Relaxed structures: Fd-3m C(111) on P-3m1 CaMg2As2(0001)

3 cells of C(111) on 1 of CaMg2As2(0001), with [11-2] along [11-20]; the film is strained by −0.5% and −0.5% in the plane and +0.2% along its normal. The learned potential PET-MAD placed the film on the substrate, for up to three pairs of terminations. DFT then relaxed up to 6 Å on each side of the interface, with the rest of the substrate held and the rest of the film rigid, and the same atoms of each slab alone.

The interface (As6C42Ca3H3Mg6), relaxed in r2SCAN+rVV10:
60
Lattice="4.3354 0 0 -2.1677 3.7546 0 0 0 48" pbc="T T F"
Mg 2.165 1.256 6.74
As -0.002 2.506 7.359
Ca 0.004 0.004 9.193
As 2.168 1.251 10.941
Mg 0 2.503 11.759
Mg 2.168 1.252 13.661
As 0 2.503 14.48
Ca 0 0 16.26
As 2.168 1.252 18.04
Mg 0 2.503 18.858
Mg 2.168 1.252 20.761
As -0.002 2.504 21.576
Ca 4.335 0 23.315
As 2.166 1.251 25.103
Mg -0.002 2.503 25.358
C 2.172 1.247 27.382
C 0.005 2.498 27.411
C -2.164 3.75 27.495
C -0.714 1.248 27.837
C 1.446 2.502 27.837
C -0.72 3.744 27.834
C 1.449 0.001 29.445
C 3.609 1.242 29.445
C 1.454 2.493 29.445
C 0.724 1.246 29.944
C -1.441 2.499 29.944
C 0.727 3.747 29.944
C 0.726 1.246 31.493
C -1.442 2.497 31.493
C 0.726 3.749 31.493
C 2.171 1.246 32.008
C 0.003 2.497 32.008
C -2.165 3.749 32.008
C 2.171 1.246 33.552
C 0.003 2.497 33.552
C -2.165 3.749 33.552
C -0.72 1.246 34.066
C 1.448 2.497 34.066
C -0.72 3.749 34.066
C -0.72 1.246 35.611
C 1.448 2.497 35.611
C -0.72 3.749 35.611
C 0.726 1.246 36.125
C -1.442 2.497 36.125
C 0.726 3.749 36.125
C 0.725 1.244 37.664
C 2.892 2.495 37.664
C 0.725 3.747 37.664
C 2.169 1.243 38.178
C 0.001 2.495 38.178
C 2.169 3.746 38.178
C 2.169 1.244 39.721
C 0.002 2.496 39.721
C 2.169 3.747 39.721
C 3.614 1.244 40.205
C 1.446 2.496 40.205
C -0.722 3.747 40.205
H 3.612 1.247 41.305
H 1.445 2.498 41.305
H -0.723 3.75 41.305

The strained slab of Fd-3m C(111) alone (C42H3), relaxed in r2SCAN+rVV10:
45
Lattice="4.3354 0 0 -2.1677 3.7546 0 0 0 28" pbc="T T F"
C 3.344 0.778 6.959
C 1.953 0.827 7.079
C 1.914 3.353 7.081
C 1.255 2.098 7.542
C -0.971 3.384 7.544
C -0.311 1.957 7.602
C -0.66 1.351 9.154
C 1.456 2.441 9.166
C -0.774 3.728 9.166
C 2.896 0.001 9.576
C 0.728 1.243 9.706
C 2.887 2.5 9.706
C 0.725 1.248 11.221
C -1.443 2.499 11.221
C 0.725 3.751 11.221
C 2.17 1.248 11.736
C 0.003 2.499 11.736
C -2.165 3.751 11.736
C 2.17 1.248 13.28
C 0.003 2.499 13.28
C -2.165 3.751 13.28
C -0.72 1.248 13.794
C 1.448 2.499 13.794
C -0.72 3.751 13.794
C -0.72 1.248 15.338
C 1.448 2.499 15.338
C -0.72 3.751 15.338
C 0.725 1.248 15.853
C -1.443 2.499 15.853
C 0.725 3.751 15.853
C 0.724 1.246 17.392
C 2.892 2.497 17.392
C 0.724 3.749 17.392
C 2.168 1.245 17.905
C 0.001 2.497 17.905
C 2.168 3.748 17.905
C 2.169 1.246 19.449
C 0.001 2.498 19.449
C 2.169 3.749 19.449
C 3.613 1.246 19.933
C 1.445 2.498 19.933
C -0.722 3.749 19.933
H 3.612 1.249 21.033
H 1.444 2.5 21.033
H -0.724 3.752 21.033
